Relaxed structures: Im-3m Na(100) on Fm-3m ZrB12(100)

8 cells of Na(100) on 5 of ZrB12(100), with [011] along [01-3]; the film is strained by −1.3% and −1.3% in the plane and +2.2% along its normal. The learned potential PET-MAD placed the film on the substrate, for up to three pairs of terminations. DFT then relaxed up to 6 Å on each side of the interface, with the rest of the substrate held and the rest of the film rigid, and the same atoms of each slab alone.

The interface (B180Na48Zr15), relaxed in r2SCAN+rVV10:
243
Lattice="5.2242 10.4484 0 -10.4484 5.2242 0 0 0 35.84" pbc="T T F"
B -0.255 1.526 7.056
B -6.772 5.499 7.065
B -1.548 5.499 7.065
B -5.48 6.75 7.056
B -0.256 6.75 7.056
B -6.772 10.723 7.065
B -1.548 10.723 7.065
B 3.676 10.723 7.065
B -5.48 11.975 7.056
B -0.255 11.975 7.056
B -5.283 3.155 7.338
B -0.059 3.155 7.338
B -8.419 5.296 7.285
B -3.195 5.296 7.285
B 2.029 5.296 7.285
B -5.283 8.38 7.338
B -0.059 8.38 7.338
B -3.195 10.52 7.285
B 2.029 10.52 7.285
B -5.283 13.604 7.338
Zr -2.573 2.558 7.489
Zr -7.797 7.782 7.489
Zr -2.573 7.782 7.489
Zr 2.651 7.782 7.489
Zr -2.573 13.007 7.489
B -4.232 4.239 8.211
B 0.992 4.239 8.211
B -4.232 9.463 8.211
B 0.992 9.463 8.211
B -4.232 14.687 8.211
B -6.127 4.308 8.29
B -0.902 4.308 8.29
B -9.526 6.114 8.3
B -4.302 6.114 8.3
B 0.922 6.114 8.3
B -6.127 9.532 8.29
B -0.902 9.532 8.29
B 4.322 9.532 8.29
B -4.302 11.338 8.3
B 0.922 11.338 8.3
B -0.831 0.838 8.533
B -6.055 6.062 8.533
B -0.831 6.062 8.533
B -6.055 11.286 8.533
B -0.831 11.286 8.533
B -6.925 3.491 9.586
B -3.484 3.482 9.562
B -1.7 3.491 9.586
B 1.741 3.482 9.562
B -8.715 6.925 9.594
B -3.491 6.925 9.594
B 1.733 6.925 9.594
B -6.925 8.715 9.586
B -3.484 8.707 9.562
B -1.7 8.715 9.586
B 1.741 8.707 9.562
B 3.524 8.715 9.586
B -3.491 12.15 9.594
B 1.733 12.15 9.594
B -3.484 13.931 9.562
B -1.706 1.706 9.688
B -6.93 6.931 9.688
B -1.706 6.931 9.688
B -6.93 12.155 9.688
B -1.706 12.155 9.688
B -7.847 4.366 10.849
B -2.622 4.366 10.849
Zr -10.441 5.228 10.841
Zr -5.217 5.228 10.841
Zr 0.007 5.228 10.841
B -7.847 9.59 10.849
B -2.622 9.59 10.849
B 2.602 9.59 10.849
Zr -5.217 10.452 10.841
Zr 0.007 10.452 10.841
B -4.367 2.624 10.851
B -0.825 2.647 10.876
B 0.857 2.624 10.851
B -7.87 6.048 10.875
B -2.645 6.048 10.875
B 2.579 6.048 10.875
B -4.367 7.848 10.851
B 0.857 7.848 10.851
B -6.05 7.872 10.876
B -0.825 7.872 10.876
B -2.645 11.272 10.875
B 2.579 11.272 10.875
B -6.05 13.096 10.876
B -4.367 13.072 10.851
B -0.825 13.096 10.876
B -1.726 1.726 12.118
B -6.95 3.498 12.118
B -3.498 3.498 12.118
B -1.726 3.498 12.118
B 1.726 3.498 12.118
B -8.723 6.95 12.118
B -6.95 6.95 12.118
B -3.498 6.95 12.118
B -1.726 6.95 12.118
B 1.726 6.95 12.118
B -6.95 8.723 12.118
B -3.498 8.723 12.118
B -1.726 8.723 12.118
B 1.726 8.723 12.118
B 3.498 8.723 12.118
B -6.95 12.174 12.118
B -3.498 12.174 12.118
B -1.726 12.174 12.118
B 1.726 12.174 12.118
B -3.498 13.947 12.118
B -0.911 0.907 13.332
B -6.1 4.349 13.329
B -4.314 4.314 13.333
B 0.908 4.321 13.325
B -0.871 4.357 13.309
B -9.587 6.09 13.303
B -6.126 6.124 13.315
B -4.354 6.099 13.32
B -0.904 6.13 13.317
B 0.872 6.104 13.32
B -4.309 9.536 13.346
B -6.088 9.586 13.303
B -0.864 9.592 13.301
B 4.355 9.582 13.312
B -4.357 11.321 13.319
B 0.864 11.312 13.304
B -6.133 11.359 13.332
B -0.911 11.365 13.341
B 0.917 9.534 13.352
B -4.308 14.757 13.351
Zr -7.851 7.843 14.443
Zr -2.609 2.605 14.476
Zr -2.602 7.845 14.464
Zr 2.617 7.844 14.473
Zr -2.631 13.069 14.457
B -0.031 1.77 14.578
B -5.177 3.458 14.593
B 0.034 3.462 14.575
B -8.678 5.215 14.59
B -3.456 5.185 14.58
B 1.772 5.186 14.578
B -6.984 5.289 14.594
B -1.765 5.269 14.573
B -5.287 6.985 14.583
B -0.052 6.994 14.581
B -5.206 8.679 14.583
B 0.005 8.687 14.588
B -3.457 10.424 14.6
B 1.766 10.438 14.599
B -6.987 10.48 14.582
B -1.762 10.477 14.594
B 3.458 10.479 14.596
B -5.268 12.21 14.6
B -0.011 12.212 14.593
B -5.21 13.908 14.6
B -1.018 4.215 15.74
B 1.019 6.243 15.741
B -4.202 6.251 15.732
B -6.24 4.208 15.757
B -9.429 6.267 15.766
B -6.256 9.414 15.761
B -1.029 9.422 15.794
B 4.2 9.427 15.798
B -4.211 11.472 15.789
B 1.031 11.485 15.805
B -0.687 0.696 15.983
B 0.686 4.541 15.959
B -4.538 4.554 15.989
B -5.9 5.907 15.997
B -0.687 5.917 15.963
B -4.555 9.761 15.997
B 0.678 9.775 16.001
B -5.909 11.107 16.001
B -0.673 11.123 15.997
B -4.553 15.021 15.994
B -1.969 3.276 16.849
B -3.236 7.195 16.828
B 1.979 7.185 16.84
B -7.225 8.447 16.84
B -1.67 12.107 16.83
B -3.257 12.487 16.849
B -1.999 13.703 16.838
B -1.603 1.682 16.948
B -3.213 2.028 16.888
B 1.631 3.605 16.936
B -8.448 7.215 16.863
B 3.248 8.415 16.886
B -2.027 8.454 16.869
B 1.649 8.778 16.864
B -3.582 14.103 16.948
B -3.559 3.654 16.982
B -6.849 6.846 16.992
B -1.635 6.845 16.956
B -3.644 8.772 16.969
B -6.873 12.021 16.981
Na -0.307 4.914 18.311
Na -4.75 5.745 18.328
Na 0.353 0.786 18.38
Na -5.725 9.776 18.38
Na -0.141 8.642 18.523
Na 2.529 10.395 18.535
Na -2.638 10.562 18.507
Na -0.004 12.784 18.49
Na -5.176 13.095 18.728
Na -7.464 4.672 19.09
Na 2.231 6.81 19.417
Na -2.247 2.879 19.494
Na -2.679 7.258 19.485
Na -8.004 8.144 19.476
Na -0.223 11.138 21.31
Na -3.804 9.855 21.453
Na 2.891 9.728 22.043
Na -4.172 3.888 22.119
Na -0.037 4.552 22.065
Na -9.473 6.114 22.133
Na -5.754 7.082 22.073
Na -3.046 13.14 22.127
Na -0.898 8.002 22.245
Na -6.82 11.17 22.353
Na -1.46 2.092 24.717
Na -6.684 4.704 24.717
Na -2.766 6.01 24.717
Na 1.152 7.316 24.717
Na -7.99 8.623 24.717
Na -4.072 9.929 24.717
Na -0.154 11.235 24.717
Na -5.378 13.847 24.717
Na -4.08 3.388 26.838
Na -0.162 4.694 26.838
Na -9.305 6 26.838
Na -5.386 7.306 26.838
Na -1.468 8.612 26.838
Na 2.45 9.918 26.838
Na -6.693 11.224 26.838
Na -2.774 12.53 26.838
Na -1.467 2.084 28.992
Na -6.692 4.697 28.992
Na -2.773 6.003 28.992
Na 1.145 7.309 28.992
Na -7.998 8.615 28.992
Na -4.079 9.921 28.992
Na -0.161 11.227 28.992
Na -5.385 13.839 28.992

The strained slab of Im-3m Na(100) alone (Na48), relaxed in r2SCAN+rVV10:
48
Lattice="5.2242 10.4484 0 -10.4484 5.2242 0 0 0 24" pbc="T T F"
Na -4.065 3.398 6.427
Na -0.149 4.711 6.43
Na -9.301 6.019 6.429
Na -5.377 7.325 6.415
Na -1.457 8.634 6.423
Na 2.469 9.932 6.428
Na -6.68 11.243 6.428
Na -2.77 12.552 6.426
Na -1.46 2.102 8.662
Na -6.683 4.716 8.652
Na -2.766 6.023 8.652
Na 1.155 7.327 8.654
Na -7.984 8.629 8.654
Na -4.071 9.935 8.655
Na -0.153 11.245 8.653
Na -5.374 13.855 8.662
Na -4.072 3.409 10.845
Na -0.151 4.718 10.84
Na -9.294 6.023 10.845
Na -5.375 7.323 10.847
Na -1.454 8.632 10.841
Na 2.456 9.936 10.844
Na -6.687 11.243 10.842
Na -2.761 12.55 10.843
Na -1.457 2.104 13.082
Na -6.681 4.716 13.082
Na -2.763 6.022 13.082
Na 1.155 7.328 13.082
Na -7.987 8.634 13.082
Na -4.069 9.94 13.082
Na -0.151 11.246 13.082
Na -5.375 13.859 13.082
Na -4.077 3.4 15.203
Na -0.159 4.706 15.203
Na -9.302 6.012 15.203
Na -5.383 7.318 15.203
Na -1.465 8.624 15.203
Na 2.453 9.93 15.203
Na -6.69 11.236 15.203
Na -2.771 12.542 15.203
Na -1.464 2.096 17.357
Na -6.689 4.708 17.357
Na -2.77 6.014 17.357
Na 1.148 7.321 17.357
Na -7.995 8.627 17.357
Na -4.076 9.933 17.357
Na -0.158 11.239 17.357
Na -5.382 13.851 17.357

The interface (B180Na48Zr15), relaxed in r2SCAN+rVV10:
243
Lattice="5.2242 10.4484 0 -10.4484 5.2242 0 0 0 35.84" pbc="T T F"
B -6.214 4.23 6.749
B -0.99 4.23 6.749
B -9.45 6.218 6.75
B -4.226 6.218 6.75
B 0.999 6.218 6.75
B -6.214 9.454 6.749
B -0.99 9.454 6.749
B 4.235 9.454 6.749
B -4.226 11.442 6.75
B 0.999 11.442 6.75
B -0.59 0.591 6.819
B -4.633 4.636 6.808
B 0.591 4.636 6.808
B -5.814 5.815 6.819
B -0.59 5.815 6.819
B -4.633 9.86 6.808
B 0.591 9.86 6.808
B -5.814 11.039 6.819
B -0.59 11.039 6.819
B -4.633 15.084 6.808
B -3.261 1.96 7.593
B -1.958 3.268 7.597
B -8.485 7.184 7.593
B -3.261 7.185 7.593
B 1.963 7.185 7.593
B -7.182 8.492 7.597
B -1.958 8.492 7.597
B 3.266 8.492 7.597
B -3.261 12.409 7.593
B -1.958 13.716 7.597
B -1.579 1.582 7.801
B -3.643 3.642 7.793
B 1.581 3.642 7.793
B -6.803 6.807 7.801
B -1.579 6.807 7.801
B -3.643 8.866 7.793
B 1.581 8.866 7.793
B -6.803 12.031 7.801
B -1.579 12.031 7.801
B -3.643 14.091 7.793
B -4.372 2.583 9.008
B -0.846 2.639 9.008
B 0.852 2.583 9.008
B -7.816 4.377 9.009
B -2.592 4.377 9.009
B -7.867 6.074 9.007
B -2.642 6.074 9.007
B 2.582 6.074 9.007
B -4.372 7.808 9.008
B 0.852 7.808 9.008
B -6.07 7.863 9.008
B -0.846 7.863 9.008
B -7.816 9.601 9.009
B -2.592 9.601 9.009
B 2.632 9.601 9.009
B -2.642 11.299 9.007
B 2.582 11.299 9.007
B -4.372 13.032 9.008
B -6.07 13.088 9.008
B -0.846 13.088 9.008
Zr -5.223 5.222 9.25
Zr 0.002 5.222 9.25
Zr -5.223 10.446 9.25
Zr 0.002 10.446 9.25
Zr -5.223 15.67 9.25
B -1.737 1.74 10.283
B -6.939 3.511 10.27
B -3.484 3.483 10.287
B -1.714 3.511 10.27
B 1.741 3.483 10.287
B -8.731 6.939 10.273
B -3.506 6.939 10.273
B 1.718 6.939 10.273
B -6.961 6.964 10.283
B -1.737 6.964 10.283
B -6.939 8.736 10.27
B -3.484 8.707 10.287
B -1.714 8.736 10.27
B 1.741 8.707 10.287
B 3.51 8.736 10.27
B -6.961 12.188 10.283
B -3.506 12.164 10.273
B -1.737 12.188 10.283
B 1.718 12.164 10.273
B -3.484 13.931 10.287
B -0.886 0.886 11.486
B -6.111 4.338 11.486
B -4.338 4.338 11.486
B -0.886 4.338 11.486
B 0.886 4.338 11.486
B -9.562 6.111 11.486
B -6.111 6.111 11.486
B -4.338 6.111 11.486
B -0.886 6.111 11.486
B 0.886 6.111 11.486
B -6.11 9.562 11.486
B -4.338 9.562 11.486
B -0.886 9.562 11.486
B 0.886 9.562 11.486
B 4.338 9.562 11.486
B -6.11 11.335 11.486
B -4.338 11.335 11.486
B -0.886 11.335 11.486
B 0.886 11.335 11.486
B -4.338 14.786 11.486
Zr -7.831 7.897 12.617
Zr -2.624 12.993 12.634
B -0.009 1.791 12.734
Zr -2.576 2.602 12.741
B -1.781 5.196 12.749
Zr 2.639 7.825 12.654
Zr -2.667 7.878 12.692
B -5.236 8.643 12.704
B -7.031 10.458 12.7
B -3.421 10.466 12.702
B -5.225 12.259 12.706
B -5.269 3.472 12.784
B 0.038 3.477 12.78
B -8.665 5.152 12.77
B -6.973 5.204 12.804
B -3.471 5.226 12.788
B 1.745 5.222 12.775
B -5.248 6.962 12.79
B 0.064 7.015 12.751
B -0.004 8.7 12.786
B -1.744 10.443 12.777
B 1.776 10.41 12.76
B 3.463 10.387 12.777
B -0.046 12.233 12.77
B -5.226 13.935 12.779
B -0.909 6.167 13.945
B -6.149 9.55 13.908
B -4.34 9.566 13.892
B -6.133 11.364 13.913
B -4.323 11.367 13.915
B -0.847 0.877 14.001
B -0.863 4.367 14.027
B -9.498 6.163 13.956
B 0.898 11.351 13.993
B -6.132 4.317 14.106
B -4.346 4.342 14.057
B 0.904 4.368 14.096
B -6.114 6.103 14.121
B -4.349 6.125 14.087
B 0.898 6.137 14.066
B 4.326 9.534 14.091
B -0.88 9.59 14.099
B 0.907 9.551 14.06
B -0.905 11.358 14.072
B -4.349 14.793 14.096
B -3.422 1.796 15.114
B -8.62 7.12 15.058
B -1.81 7.055 15.066
B -7.005 8.708 15.105
B -3.499 8.758 15.097
B -3.483 12.204 15.138
B -1.668 1.746 15.187
B 3.486 6.983 15.15
B -1.615 3.54 15.297
B -3.493 3.57 15.32
B -3.579 6.988 15.344
B 1.694 3.623 15.446
B 1.746 6.902 15.391
B -6.875 6.958 15.429
B -1.745 8.831 15.368
B 1.666 8.782 15.405
B -1.746 12.112 15.409
B -3.591 13.94 15.439
B -6.903 3.565 15.455
B 3.563 8.748 15.457
Zr -5.22 10.435 15.993
Zr -0.003 0.076 16.185
B -2.538 4.657 16.194
Zr -5.177 5.173 16.231
Zr -0.094 5.311 16.169
Zr 0.073 10.493 16.195
B -7.939 4.652 16.341
B 2.6 9.935 16.271
B -0.557 12.988 16.287
B 0.623 7.772 16.361
B 0.966 2.344 16.502
B -4.144 2.402 16.549
B -0.803 2.456 16.475
B -8.187 6.297 16.483
B -2.37 6.298 16.493
B -1.065 7.609 16.489
B -6.118 8.196 16.506
B -4.343 8.203 16.462
B -2.975 9.545 16.528
B -7.459 9.571 16.52
B 2.991 6.145 16.588
B -2.983 11.348 16.573
B 2.58 11.624 16.583
B -6.114 12.674 16.582
B -4.325 12.667 16.594
Na -2.138 13.423 18.436
Na -2.539 3.626 18.569
Na 2.965 8.709 18.6
Na -7.209 6.691 18.795
Na -3.571 7.267 18.804
Na 1.799 4.491 18.889
Na -0.138 7.786 19.008
Na -5.624 11.476 19.019
Na -2.456 10.33 19.233
Na -0.211 1.613 19.563
Na 1.062 11.415 19.591
Na -5.13 4.658 20.687
Na -4.279 14.105 20.799
Na -1.155 5.502 21.156
Na -6.075 8.646 21.213
Na 2.414 6.811 21.632
Na -0.306 8.941 22.422
Na -1.313 12.419 22.506
Na 1.208 3.724 22.634
Na 3.571 9.999 22.569
Na -2.758 2.915 22.689
Na -7.746 5.755 22.799
Na -4.721 11.195 22.751
Na -3.68 7.103 22.889
Na 0.015 1.85 25.191
Na -5.209 4.462 25.191
Na -1.291 5.768 25.191
Na 2.627 7.074 25.191
Na -6.515 8.38 25.191
Na -2.597 9.686 25.191
Na 1.321 10.992 25.191
Na -3.903 13.605 25.191
Na -2.605 3.146 27.312
Na 1.313 4.452 27.312
Na -7.83 5.758 27.312
Na -3.912 7.064 27.312
Na 0.007 8.37 27.312
Na 3.925 9.676 27.312
Na -5.218 10.982 27.312
Na -1.299 12.288 27.312
Na 0.008 1.842 29.466
Na -5.217 4.455 29.466
Na -1.298 5.761 29.466
Na 2.62 7.067 29.466
Na -6.523 8.373 29.466
Na -2.605 9.679 29.466
Na 1.314 10.985 29.466
Na -3.911 13.597 29.466
